Relaxed surfaces of Sc7GeS5 (Cmcm)

Miller indices refer to the conventional cell with roughly a = 3.7 Å, b = 12.1 Å, c = 21.6 Å. A slab's termination, or an adsorbate's site, needn't be the most stable one. Unless it was free, the lattice is the bulk crystal's, which may come from another functional.

A (013) slab (8 Ge, 40 S and 56 Sc atoms), relaxed in r2SCAN+rVV10:
104
Lattice="3.6966 0 0 0 41.9978 0 0 0 27.2272" pbc="T T F"
Sc 0 26.853 7.494
Sc 0 33.34 7.61
Sc 1.848 36.373 7.596
Sc 0 39.468 7.718
S 1.848 2.83 8.119
Sc 0 1.07 8.231
S 0 24.684 8.513
S 1.848 6.29 8.673
S 1.848 27.957 8.658
S 0 31.104 8.738
Ge 1.848 41.038 8.862
Sc 0 4.452 9.048
S 1.848 9.861 9.041
S 1.848 34.246 8.981
S 0 37.365 9.052
Sc 0 8.006 9.184
S 1.848 13.432 9.31
Sc 0 11.619 9.552
S 1.848 17.002 9.58
Ge 1.848 20.803 9.651
Sc 0 15.183 9.792
Sc 0 18.884 9.856
Sc 1.848 25.726 10.031
Sc 0 22.686 10.074
Sc 0 28.847 10.218
Sc 1.848 32.034 10.276
Sc 0 35.223 10.426
Sc 1.848 38.496 10.466
Sc 1.848 2.369 10.739
Sc 0 41.446 10.862
Sc 1.848 6.032 11.281
S 0 7.819 11.623
Sc 1.848 9.608 11.733
S 1.848 29.926 11.69
Ge 0 4.01 11.937
S 0 33.055 11.867
S 0 11.383 12.004
Sc 1.848 13.195 12.003
S 1.848 36.196 12.011
Ge 0 26.26 12.1
S 0 39.284 12.138
S 1.848 0.435 12.35
S 0 15.039 12.254
Sc 1.848 16.878 12.27
S 0 18.704 12.37
Sc 1.848 20.573 12.388
S 0 22.396 12.624
Sc 1.848 24.218 12.733
Sc 1.848 27.892 13.15
Sc 0 30.92 13.209
Sc 1.848 33.882 13.526
Sc 0 37.172 13.566
Sc 0 1.56 13.701
Sc 1.848 40.267 13.661
Sc 1.848 4.521 14.018
Sc 0 7.55 14.077
Sc 0 11.224 14.495
S 1.848 13.045 14.603
Sc 0 14.868 14.839
S 1.848 16.737 14.857
S 0 35.006 14.877
Sc 0 18.563 14.957
S 1.848 20.402 14.973
Ge 1.848 9.181 15.127
S 1.848 38.155 15.09
Sc 0 22.247 15.225
S 1.848 24.059 15.223
S 0 41.244 15.217
Ge 1.848 31.431 15.29
S 1.848 2.386 15.36
S 0 5.515 15.537
Sc 0 25.834 15.494
S 1.848 27.622 15.604
Sc 0 29.409 15.946
Sc 1.848 35.993 16.365
Sc 0 33.072 16.488
Sc 1.848 0.219 16.801
Sc 0 38.943 16.761
Sc 0 3.407 16.951
Sc 1.848 6.594 17.009
Sc 0 9.715 17.196
Sc 1.848 12.755 17.153
Sc 1.848 16.558 17.371
Sc 1.848 20.258 17.435
Ge 0 14.638 17.576
S 0 18.439 17.647
Sc 1.848 23.823 17.675
S 0 22.009 17.917
Sc 1.848 27.435 18.043
S 0 1.195 18.246
S 0 25.581 18.186
Sc 1.848 30.99 18.179
S 1.848 40.074 18.175
Ge 0 36.401 18.365
S 1.848 4.337 18.49
S 0 7.484 18.569
S 0 29.151 18.554
S 1.848 10.757 18.714
Sc 1.848 34.371 18.996
S 0 32.611 19.108
Sc 1.848 37.972 19.509
Sc 1.848 2.101 19.618
Sc 0 41.066 19.631
Sc 1.848 8.588 19.733

A (135) slab (10 Ge, 50 S and 70 Sc atoms), relaxed in r2SCAN+rVV10 with the first 57 atoms held:
130
Lattice="8.1781 0 0 -3.8247 25.4456 0 0 0 28.5107" pbc="T T F"
Sc 0.681 14.499 11.722
S 0.583 0.777 11.871
S 1.395 4.358 12.045
S 3.165 15.29 11.958
Sc 5.65 16.081 12.194
Sc 1.624 23.244 12.324
S -0.077 16.864 12.389
Sc 6.309 1.289 12.494
Sc 2.335 17.789 12.63
Ge 2.384 8.442 12.729
Sc 7.161 4.974 12.777
Sc -0.311 8.427 12.753
S 4.838 18.408 12.777
S -0.834 23.757 12.942
Sc -0.883 19.186 12.975
S 3.825 1.842 13.107
Sc 4.707 9.944 13.238
S 4.658 5.373 13.272
S -1.013 10.722 13.436
Sc -3.337 24.156 13.437
Ge 1.44 20.688 13.484
Sc 4.135 20.703 13.46
Sc 1.489 11.341 13.583
Sc 1.34 2.395 13.719
S 3.901 12.266 13.825
Sc 2.201 5.886 13.889
Sc -1.825 13.049 14.02
S 2.43 24.772 14.168
S 7.067 2.908 14.342
S 0.659 13.84 14.255
Sc 3.144 14.631 14.491
Sc -0.883 21.793 14.622
S 5.595 15.413 14.686
Sc -0.022 25.284 14.791
Sc -0.171 16.339 14.928
Ge -0.122 6.991 15.026
Sc 4.655 3.523 15.074
Sc 5.361 6.976 15.051
S 2.332 16.957 15.075
S -3.34 22.307 15.239
Sc 4.789 17.735 15.273
S 1.318 0.391 15.404
Sc 2.201 8.494 15.535
S 2.152 3.922 15.569
S 4.658 9.272 15.734
Sc 2.335 22.705 15.734
Ge -1.066 19.237 15.782
Sc 1.629 19.253 15.757
Sc -1.017 9.89 15.881
Sc 7.012 0.944 16.017
S 1.395 10.815 16.122
Sc -0.305 4.435 16.186
Sc 3.847 11.598 16.317
S -0.077 23.321 16.466
S 4.561 1.457 16.64
S -1.847 12.389 16.553
Sc 0.637 13.18 16.789
S 6.146 7.285 7.439
Ge -0.656 11.683 8.2
Sc 4.95 11.387 8.331
Sc 4.028 7.865 8.546
S 0.547 4.605 8.562
S 1.551 8.225 8.566
S 4.024 13.69 8.604
Sc 1.58 12.901 8.829
Sc -0.881 8.82 9.059
S 0.748 15.236 9.115
Sc 6.423 5.403 9.157
Sc -1.666 14.237 9.158
S -2.511 16.761 9.544
Sc 3.226 15.919 9.583
S 3.898 5.68 9.723
S 2.409 18.328 9.907
Sc -0.064 17.505 10.019
Sc 0.562 2.853 10.283
Sc 1.437 6.305 10.303
S -0.895 19.891 10.299
Sc 4.025 24.51 10.286
Ge 4.939 9.805 10.429
Sc 2.165 9.85 10.415
Sc 4.821 19.114 10.427
S 1.623 25.2 10.577
S 6.316 3.311 10.818
Sc 1.56 20.505 10.798
S -0.996 6.878 10.947
Sc -0.96 11.397 10.936
Ge 3.903 21.969 11.023
S 1.525 12.166 11.195
Sc 4.027 12.799 11.194
Sc 3.017 0.223 11.286
Sc -1.619 22.072 11.282
Sc 3.873 3.848 11.487
Sc 4.71 7.296 11.619
S -1.771 13.715 11.581
S 3.088 13.967 16.93
Sc 4.794 20.377 16.893
Sc -2.58 23.847 17.042
Sc 2.12 2.004 17.237
Sc 2.944 5.618 17.215
Sc 5.465 14.891 17.32
S -0.212 15.519 17.315
Ge 5.599 5.712 17.496
S 2.315 20.817 17.541
Sc 2.272 16.285 17.576
Sc -0.237 7.178 17.713
S 3.149 24.38 17.74
S -0.318 2.489 17.931
Sc -0.23 21.104 17.915
Sc 4.68 8.567 18.084
Sc -0.849 17.833 18.127
Ge 4.548 17.872 18.069
Sc 0.718 24.925 18.137
Sc 5.454 3.166 18.241
S 2.217 7.792 18.213
Sc 1.382 10.179 18.492
S -1.089 9.356 18.604
S -2.5 21.993 18.772
Sc 6.268 11.765 18.928
S 3.829 10.926 18.966
Sc 3.245 22.256 19.265
S 0.566 12.45 19.399
Sc 2.976 13.455 19.355
Sc 2.213 18.91 19.435
Sc -0.271 14.788 19.682
S 5.464 13.997 19.91
S -0.209 19.525 19.948
Sc -2.7 19.809 19.964
Sc 4.539 16.309 20.178
Ge 1.956 16.029 20.306
S 3.346 20.492 21.055

A (025) slab (6 Ge, 30 S and 42 Sc atoms), relaxed in r2SCAN+rVV10 with the first 35 atoms held:
78
Lattice="3.6966 0 0 1.8483 36.9637 0 0 0 27.6561" pbc="T T F"
S 3.697 23.116 11.634
Sc 1.848 0.697 11.651
Ge 1.848 19.401 11.81
S 1.848 15.544 11.884
S 1.848 26.22 11.996
Sc 3.697 17.32 12.217
S 3.697 29.329 12.302
Sc 1.848 4.373 12.386
S 1.848 32.437 12.607
S 3.697 6.15 12.719
Ge 3.697 2.292 12.793
Sc 3.697 20.996 12.952
S 3.697 35.542 12.969
Sc 1.848 7.882 13.22
Sc 1.848 24.003 13.208
S 3.697 9.695 13.396
Sc 1.848 11.466 13.722
Sc 3.697 26.971 13.654
Sc 1.848 30.228 13.923
S 3.697 13.291 14.051
Sc 3.697 33.317 14.179
Sc 1.848 15.115 14.38
Sc 1.848 36.574 14.448
S 3.697 16.887 14.706
Sc 1.848 2.578 14.894
Sc 1.848 18.699 14.882
S 1.848 28.004 15.133
Sc 3.697 5.585 15.15
Ge 3.697 24.289 15.309
S 3.697 20.432 15.383
S 3.697 31.108 15.495
Sc 1.848 22.208 15.716
S 1.848 34.217 15.801
Sc 3.697 9.261 15.885
S 1.848 0.362 16.106
Sc 1.848 26.631 7.766
Sc 3.697 29.749 7.932
Sc 1.848 32.852 8.226
S 1.848 24.308 8.778
Sc 1.848 36.506 9.012
S 1.848 1.323 9.05
S 3.697 27.527 9.143
S 1.848 30.661 9.427
Ge 3.697 34.396 9.402
S 1.848 4.798 9.779
Sc 3.697 2.923 10
Sc 3.697 6.512 10.321
Sc 1.848 22.198 10.31
Sc 3.697 25.275 10.349
S 1.848 8.392 10.42
Sc 1.848 28.426 10.652
Sc 3.697 31.728 10.899
Sc 3.697 10.16 11.005
S 1.848 11.985 11.011
Sc 1.848 34.666 11.434
Sc 3.697 13.698 11.686
Ge 1.848 7.336 15.903
S 1.848 11.08 16.423
Sc 3.697 12.905 16.441
S 3.697 3.432 16.537
Sc 1.848 25.902 16.538
Sc 3.697 28.879 16.674
S 1.848 14.629 17.104
Sc 3.697 16.464 17.091
Sc 1.848 31.826 17.188
Sc 3.697 1.127 17.499
Sc 3.697 35.136 17.458
S 1.848 18.21 17.685
Sc 3.697 20.075 17.774
Sc 3.697 23.667 18.117
S 1.848 21.793 18.33
S 3.697 32.885 18.595
Ge 1.848 29.153 18.709
S 1.848 36.024 19.048
S 1.848 25.261 19.116
Sc 3.697 27.046 19.136
Sc 3.697 30.735 19.871
Sc 1.848 33.671 20.052

A (025) slab (10 Ge, 50 S and 70 Sc atoms), relaxed in r2SCAN+rVV10 with the first 35 atoms held:
130
Lattice="3.6966 0 0 1.8483 36.9637 0 0 0 34.6541" pbc="T T F"
S 1.848 28.004 15.133
Sc 3.697 5.585 15.15
Ge 3.697 24.289 15.309
S 3.697 20.432 15.383
S 3.697 31.108 15.495
Sc 1.848 22.208 15.716
S 1.848 34.217 15.801
Sc 3.697 9.261 15.885
S 1.848 0.362 16.106
S 1.848 11.038 16.218
Ge 1.848 7.18 16.292
S 3.697 3.466 16.468
Sc 1.848 25.884 16.451
Sc 3.697 12.77 16.719
Sc 3.697 28.891 16.707
S 1.848 14.583 16.895
Sc 3.697 16.354 17.221
Sc 1.848 31.859 17.153
Sc 3.697 35.116 17.422
S 1.848 18.179 17.55
Sc 3.697 1.242 17.678
Sc 1.848 4.498 17.947
Sc 3.697 20.003 17.879
S 1.848 21.775 18.205
Sc 3.697 7.466 18.393
Sc 3.697 23.587 18.381
Sc 1.848 10.473 18.649
S 3.697 32.892 18.632
Ge 1.848 29.177 18.808
S 1.848 25.32 18.882
S 1.848 35.996 18.994
Sc 3.697 27.096 19.215
S 1.848 2.141 19.299
Sc 1.848 14.149 19.384
S 3.697 5.25 19.605
Sc 1.848 26.634 7.774
Sc 3.697 29.736 7.927
Sc 1.848 32.863 8.224
S 1.848 24.308 8.803
S 1.848 1.294 8.948
Sc 1.848 36.478 8.954
S 3.697 27.527 9.153
S 1.848 30.669 9.416
Ge 3.697 34.394 9.426
S 1.848 4.767 9.707
Sc 3.697 2.885 9.948
Sc 3.697 6.464 10.337
S 1.848 8.347 10.374
Sc 1.848 22.229 10.356
Sc 3.697 25.28 10.368
Sc 1.848 28.436 10.656
Sc 3.697 31.74 10.881
Sc 3.697 10.077 11.033
S 1.848 11.928 11.012
Sc 1.848 0.651 11.523
Sc 1.848 34.664 11.451
Sc 3.697 13.634 11.702
S 1.848 15.479 11.681
S 3.697 23.143 11.698
Ge 1.848 19.337 11.966
S 1.848 26.23 11.993
Sc 3.697 17.348 12.134
Sc 1.848 4.31 12.291
S 3.697 29.342 12.3
S 1.848 32.424 12.609
S 3.697 6.086 12.742
Ge 3.697 2.237 12.781
Sc 3.697 20.978 12.956
S 3.697 35.563 13
Sc 1.848 7.866 13.05
Sc 1.848 24.031 13.222
S 3.697 9.627 13.437
Sc 1.848 11.427 13.668
Sc 3.697 26.986 13.672
Sc 1.848 30.225 13.928
S 3.697 13.238 14.139
Sc 3.697 33.316 14.201
Sc 1.848 15.081 14.343
Sc 1.848 36.609 14.44
S 3.697 16.871 14.645
Sc 1.848 2.581 14.887
Sc 1.848 18.696 14.852
S 3.697 15.929 19.743
Ge 3.697 12.069 19.802
S 1.848 8.342 19.949
Sc 3.697 30.764 19.943
Sc 1.848 17.697 20.198
Sc 1.848 33.777 20.211
S 3.697 19.537 20.426
Sc 1.848 21.339 20.739
Sc 3.697 36.718 20.66
Sc 3.697 3.024 20.88
S 3.697 23.159 20.958
Sc 1.848 6.122 21.162
Sc 3.697 9.374 21.435
Sc 1.848 24.958 21.436
S 3.697 26.755 21.664
Sc 1.848 12.398 21.98
S 3.697 0.792 22.1
Sc 1.848 28.513 22.053
Sc 3.697 15.342 22.262
Ge 3.697 34.13 22.317
S 3.697 30.29 22.356
S 1.848 3.911 22.456
S 3.697 7.01 22.785
Sc 1.848 32.061 22.811
Ge 1.848 17.164 22.89
Sc 3.697 19.085 22.911
S 1.848 10.094 23.03
S 1.848 20.939 23.4
Sc 3.697 22.775 23.396
Sc 1.848 1.688 23.647
S 3.697 13.194 23.627
Sc 1.848 35.71 23.579
S 1.848 24.469 24.095
Sc 3.697 26.314 24.07
Sc 3.697 4.628 24.165
Sc 1.848 7.931 24.424
Sc 3.697 10.836 24.457
S 1.848 28.037 24.73
Sc 3.697 29.915 24.763
Sc 3.697 33.487 25.153
S 1.848 31.609 25.396
S 1.848 5.682 25.568
Ge 3.697 1.973 25.672
S 3.697 8.813 26.023
S 1.848 35.076 26.158
Sc 3.697 36.854 26.151
Sc 1.848 3.543 26.852
Sc 3.697 6.465 27.026

A (012) slab (6 Ge, 30 S and 42 Sc atoms), relaxed in r2SCAN+rVV10 with the first 46 atoms held:
78
Lattice="3.6966 0 0 0 32.2659 0 0 0 30.4196" pbc="T T F"
Sc 0 8.044 11.726
S 0 25.456 11.843
S 1.848 9.77 12.242
Sc 1.848 19.909 12.29
S 1.848 28.503 12.539
Sc 1.848 2.062 12.588
Sc 0 11.552 12.614
Ge 0 32.215 12.766
Sc 0 23.117 12.91
S 0 3.792 13.111
S 1.848 13.22 13.3
Sc 1.848 26.161 13.501
Ge 1.848 17.063 13.645
Sc 1.848 5.46 13.797
Sc 0 14.951 13.823
S 0 20.775 13.872
Sc 0 29.369 14.121
S 0 7.242 14.169
S 1.848 23.822 14.569
Sc 1.848 8.968 14.685
Sc 1.848 0.005 14.886
Sc 0 18.525 14.953
S 0 10.746 15.21
S 0 26.879 15.21
Sc 0 2.967 15.467
Sc 1.848 21.487 15.534
Sc 1.848 12.524 15.734
S 1.848 29.936 15.851
S 0 14.25 16.251
Sc 0 24.389 16.299
S 0 0.717 16.547
Sc 0 6.541 16.596
Sc 1.848 16.032 16.623
Ge 1.848 4.429 16.775
Sc 1.848 27.597 16.919
S 1.848 8.272 17.12
S 0 17.7 17.308
Sc 0 30.64 17.509
Ge 0 21.543 17.653
Sc 0 9.94 17.805
Sc 1.848 19.43 17.832
S 1.848 25.255 17.881
Sc 1.848 1.583 18.129
S 1.848 11.722 18.177
S 0 28.302 18.577
Sc 0 13.448 18.694
Sc 0 26.343 7.758
S 0 23.97 8.428
Sc 0 29.918 8.678
Ge 1.848 27.804 8.904
S 1.848 31.693 8.88
Sc 0 21.844 9.787
Sc 0 0.892 10.047
S 1.848 2.787 10.039
Sc 1.848 24.943 10.047
S 0 19.422 10.431
Sc 0 4.432 10.779
Sc 0 27.783 10.922
S 1.848 6.309 11.034
S 1.848 22.467 11.264
Sc 1.848 30.744 11.359
Sc 0 17.312 11.66
Sc 0 4.18 18.76
Sc 1.848 23.013 19.061
S 1.848 31.291 19.155
S 1.848 15.183 19.385
Sc 0 25.975 19.498
Sc 0 17.06 19.641
S 0 2.07 19.988
S 1.848 18.705 20.38
Sc 0 20.6 20.372
Sc 1.848 28.815 20.372
Sc 0 31.914 20.632
S 1.848 22.065 21.54
Ge 1.848 25.954 21.515
Sc 0 23.84 21.742
S 0 29.788 21.992
Sc 0 27.415 22.662

A (132) slab (8 Ge, 40 S and 56 Sc atoms), relaxed in r2SCAN+rVV10:
104
Lattice="8.1781 0 0 -3.1655 22.1909 0 0 0 27.0474" pbc="T T F"
S -0.945 7.012 7.785
Sc 1.462 6.219 7.87
Sc 4.848 7.579 8.504
S 2.391 8.428 8.565
S 4.761 1.864 9.175
S 8.068 0.251 9.325
Ge 1.379 4.003 9.294
Sc -0.053 8.872 9.317
Sc 4.016 4.248 9.447
S 5.644 9.781 9.5
S -1.659 17.631 9.535
S 3.247 19.264 9.547
S -0.01 20.839 9.457
Sc 2.295 1.193 9.599
Sc 7.212 2.596 9.552
Ge 1.812 15.604 9.739
Sc 2.431 21.723 9.729
Sc -2.457 20.066 9.787
Sc 0.833 18.289 9.865
Sc -0.778 15.307 9.996
Sc 4.072 16.923 9.969
Sc 7.291 5.66 10.102
Sc 3.145 10.305 10.124
S 0.691 11.165 10.263
S 4.819 6.312 10.588
Sc 2.302 6.873 10.875
Sc 6.434 11.83 10.919
S 3.977 12.486 11.106
S -0.095 7.621 11.45
Sc 1.556 13.234 11.469
Sc 5.65 8.347 11.8
Sc 4.782 2.033 11.88
Sc 7.973 0.649 12.038
Sc 1.711 3.603 12.01
S 2.32 1.19 12.065
Ge 7.166 3.618 12.087
S 3.167 9.062 12.242
Sc 3.186 19.383 12.241
S -2.509 20.2 12.23
Sc -0.025 21.009 12.151
S 2.415 21.839 12.2
Sc 4.721 14.561 12.323
Sc -1.624 17.561 12.297
S 0.741 18.594 12.329
Sc 1.572 16.21 12.436
Ge -0.703 14.604 12.515
S 4.044 16.991 12.452
Sc 0.694 9.768 12.577
Sc 4.81 5.023 12.733
S 6.402 10.489 13.013
S 2.343 5.673 13.264
Sc -0.168 6.15 13.526
Sc 3.993 11.383 13.522
S 1.481 11.86 13.783
S 5.601 7.044 14.035
Sc -0.986 12.51 14.314
Ge 4.527 2.929 14.533
Sc 3.131 7.765 14.47
S 7.958 0.542 14.596
Sc 2.253 1.323 14.612
Sc 7.281 2.972 14.724
S -0.082 21.13 14.719
S 0.658 8.471 14.805
S -1.756 17.885 14.848
S 3.168 19.524 14.818
Sc -2.526 20.341 14.806
Sc 2.283 22.163 14.751
Sc 0.685 18.715 14.896
Sc 2.114 13.93 15.037
Ge 4.836 13.915 14.961
S 1.504 16.343 14.982
Sc 4.03 16.884 15.01
Sc 6.352 9.186 15.247
Sc -0.957 15.5 15.167
Sc 2.269 4.299 15.578
S 3.92 9.912 15.597
S -0.152 5.047 15.941
Sc 5.569 5.703 16.128
Sc 1.523 10.66 16.172
S -0.994 11.221 16.459
S 3.134 6.368 16.784
Sc 0.68 7.228 16.924
Sc 4.712 11.873 16.945
Sc 7.93 0.61 17.078
Sc 4.602 2.226 17.052
Sc -0.174 21.435 17.182
Ge 2.013 1.929 17.309
Sc -1.772 18.001 17.318
Sc 3.116 19.658 17.261
Sc 1.53 16.34 17.448
S 6.359 7.752 17.547
Sc 4.791 14.937 17.495
S -2.588 20.46 17.5
S 2.318 22.093 17.512
Sc -0.191 13.285 17.601
S 0.669 18.885 17.591
Sc 3.878 8.661 17.73
S 3.935 17.282 17.722
Ge 2.446 13.53 17.753
S -0.936 15.669 17.872
S 1.433 9.105 18.483
Sc -1.024 9.954 18.543
Sc 2.363 11.314 19.177
S 4.769 10.521 19.263

A (131) slab (8 Ge, 40 S and 56 Sc atoms), relaxed in r2SCAN+rVV10 with the first 40 atoms held:
104
Lattice="8.1781 0 0 2.5063 21.6861 0 0 0 26.9591" pbc="T T F"
Sc 8.007 7.295 11.357
Sc 7.214 13.646 11.422
S 6.408 19.057 11.356
Sc 3.996 18.116 11.529
S 9.671 17.494 11.658
S 5.595 8.163 11.759
Sc 7.214 16.705 11.808
Sc 2.196 15.125 12.012
Ge 4.891 15.129 11.984
Sc 3.144 8.891 12.106
S 8.837 9.651 12.427
Sc 6.353 10.412 12.748
Sc 7.301 4.178 12.842
Ge 4.606 4.174 12.87
Sc 2.283 2.598 13.046
S 3.901 11.14 13.095
S 8.004 1.809 13.196
Sc 5.501 1.187 13.325
Sc 2.283 5.657 13.432
S 3.089 0.246 13.498
Sc 1.489 12.008 13.496
Sc 3.144 21.141 13.653
S 8.004 6.384 13.774
S 7.165 12.579 13.776
S 8.837 20.324 13.775
Sc 6.353 19.508 13.896
Sc 5.501 6.955 14.053
Sc 4.707 13.305 14.118
S 3.901 18.716 14.052
Sc 9.668 17.776 14.225
S 7.165 17.153 14.354
S 3.089 7.822 14.455
Sc 4.707 16.365 14.504
Ge 2.384 14.789 14.68
Sc 7.868 14.785 14.708
Sc 8.815 8.551 14.802
S 6.331 9.311 15.123
Sc 3.847 10.071 15.443
Sc 4.794 3.837 15.537
Ge 2.1 3.834 15.566
Ge 1.375 4.885 7.404
S 4.793 2.471 7.625
Sc 4.021 4.839 7.697
Sc 7.286 3.289 7.844
S 8.089 0.895 7.938
Sc 2.315 1.867 8.112
Sc 7.277 6.292 8.23
S 4.789 7.151 8.223
S 5.669 21.003 8.29
Sc 5.623 0.219 8.429
S 8.92 19.435 8.548
Sc 3.217 20.268 8.706
Sc 2.299 7.599 8.829
S 4.004 17.809 8.757
S 8.07 8.585 8.909
Sc 6.498 18.505 8.958
Ge 7.467 15.824 9.19
Sc 9.729 17.154 9.226
Sc 4.897 15.542 9.415
Sc 5.609 9.171 9.526
S 3.131 10.037 9.626
Sc 1.649 4.523 10.134
Ge 7.111 4.508 10.238
Sc 8.839 10.659 10.201
Sc 4.776 2.942 10.32
S 6.376 11.521 10.286
Sc 7.991 1.581 10.591
S 2.327 2.144 10.559
Sc 4.768 6.015 10.716
S 5.595 0.605 10.856
Sc 3.923 12.253 10.864
S 9.642 12.923 11.005
Sc 5.649 21.482 10.963
S 2.324 6.722 11.132
S 3.161 20.685 11.119
Sc 8.855 19.859 11.228
Sc 7.975 2.228 15.633
S 1.41 10.817 15.725
Sc 3.046 0.775 15.892
Sc 7.965 5.381 16.032
S 5.526 1.497 16.057
Sc 7.172 11.61 16.215
Sc 8.822 20.757 16.177
S 3.123 21.619 16.347
S 4.652 12.257 16.409
Sc 3.912 19.15 16.462
S 5.522 5.978 16.624
Sc 3.036 6.688 16.625
S 6.367 20.031 16.583
Sc 2.17 12.954 16.844
Sc 7.211 17.486 16.791
S 9.623 18.45 16.913
Sc 2.283 16.098 17.04
S 4.737 16.867 17.226
S 8.797 7.423 17.284
Sc 5.462 14.457 17.276
Sc 6.325 8.297 17.351
Ge 8.104 14.779 17.485
S 3.831 8.889 17.875
Sc 1.349 9.826 17.98
Sc 4.627 11.204 18.613
S 7.081 10.345 18.681
Sc 8.005 12.654 19.066
S 2.241 11.851 19.277

A (001) slab (4 Ge, 20 S and 28 Sc atoms), relaxed in r2SCAN+rVV10 with the first 30 atoms held:
52
Lattice="6.2891 0 0 -2.1728 7.0667 0 0 0 36.4152" pbc="T T F"
S 0.002 1.934 12.084
S -1.084 5.468 12.084
Sc 2.111 0.649 12.848
Sc 1.025 4.182 12.848
Sc 5.377 1.653 14.389
Ge 2.959 2.844 14.389
Sc 4.291 5.187 14.389
Ge 1.873 6.377 14.389
Sc 2.111 0.649 15.931
Sc 1.025 4.182 15.931
S 0.002 1.934 16.695
S -1.084 5.468 16.695
Sc 4.123 3.201 17.296
Sc 3.037 6.735 17.296
S 3.159 0.971 18.208
S 2.073 4.505 18.208
Sc 1.058 2.259 18.974
Sc -0.029 5.792 18.974
S 0 0 19.768
S -1.086 3.533 19.768
Sc 4.145 1.274 20.563
Sc 3.058 4.808 20.563
S 2.043 2.562 21.329
S 0.957 6.095 21.329
Sc 1.08 0.332 22.24
Sc -0.007 3.865 22.24
S 5.201 1.599 22.842
S 4.114 5.132 22.842
Sc 3.091 2.884 23.605
Sc 2.005 6.418 23.605
S 2.246 2.616 7.432
Sc 4.158 1.351 8.42
Sc 3.094 4.739 8.416
S 4.116 7.049 8.907
S -1.055 3.554 9.025
Sc 1.055 2.214 9.714
Sc -0.081 5.811 9.83
S 3.146 0.969 10.613
S 2.045 4.492 10.606
Sc 3.061 6.744 11.425
Sc 4.129 3.202 11.456
Ge 2.245 0.676 25.133
Ge 1.19 4.245 25.137
Sc -1.309 5.363 25.136
Sc -0.205 1.904 25.2
Sc 3.127 2.843 26.687
Sc 1.99 6.463 26.825
S 4.023 5.078 27.533
Sc 1.086 0.224 27.741
S 5.207 1.629 27.687
Sc -0.026 3.977 27.758
S 0.724 6.044 28.933

A (025) slab (6 Ge, 30 S and 42 Sc atoms), relaxed in r2SCAN+rVV10 with the first 33 atoms held:
78
Lattice="3.6966 0 0 1.8483 36.9637 0 0 0 27.2102" pbc="T T F"
S 3.697 20.432 11.438
S 3.697 31.108 11.55
Sc 1.848 22.208 11.771
Sc 3.697 9.261 11.94
S 1.848 34.217 11.856
S 1.848 0.362 12.162
Ge 1.848 7.18 12.347
S 1.848 11.038 12.273
S 3.697 3.466 12.523
Sc 1.848 25.884 12.506
Sc 3.697 12.77 12.774
Sc 3.697 28.891 12.762
S 1.848 14.583 12.95
Sc 1.848 31.859 13.208
Sc 3.697 16.354 13.276
Sc 3.697 35.116 13.477
S 1.848 18.179 13.605
Sc 3.697 1.242 13.733
Sc 3.697 20.003 13.934
Sc 1.848 4.498 14.002
S 1.848 21.775 14.26
Sc 3.697 7.466 14.448
Sc 3.697 23.587 14.437
Sc 1.848 10.473 14.704
S 3.697 32.892 14.687
S 1.848 25.32 14.937
Ge 1.848 29.177 14.863
S 1.848 35.996 15.049
Sc 3.697 27.096 15.27
S 1.848 2.141 15.355
Sc 1.848 14.149 15.439
S 3.697 5.25 15.661
S 3.697 15.926 15.772
Sc 1.848 34.823 7.586
Sc 1.848 0.757 7.785
S 3.697 29.011 8.435
Sc 1.848 4.442 8.525
S 3.697 6.226 8.542
S 1.848 32.496 8.611
Ge 3.697 2.341 8.947
S 3.697 35.572 9.065
S 3.697 9.691 9.329
Sc 1.848 7.817 9.54
Sc 1.848 30.141 9.761
Sc 1.848 11.413 9.883
S 3.697 13.283 9.969
Sc 3.697 27.052 9.967
Sc 3.697 33.323 10.207
Sc 1.848 36.63 10.466
Sc 1.848 15.036 10.565
S 3.697 16.874 10.55
Sc 1.848 2.599 10.98
Sc 3.697 5.569 11.114
Sc 1.848 18.587 11.239
S 1.848 28.064 11.247
Ge 3.697 24.228 11.524
Ge 3.697 12.136 15.692
S 1.848 8.327 16.045
Sc 1.848 17.768 15.97
Sc 3.697 30.789 16.095
Sc 1.848 33.763 16.228
Sc 1.848 21.326 16.646
S 3.697 19.485 16.66
Sc 3.697 36.721 16.735
Sc 3.697 3.037 17.013
Sc 1.848 6.058 17.195
Sc 3.697 9.604 17.153
S 3.697 23.082 17.235
Sc 1.848 24.953 17.328
Sc 1.848 28.547 17.67
S 3.697 26.672 17.884
S 3.697 0.795 18.152
Ge 3.697 34.03 18.262
S 1.848 3.916 18.604
S 3.697 30.141 18.672
Sc 1.848 31.928 18.69
Sc 1.848 35.613 19.424
Sc 1.848 1.576 19.614
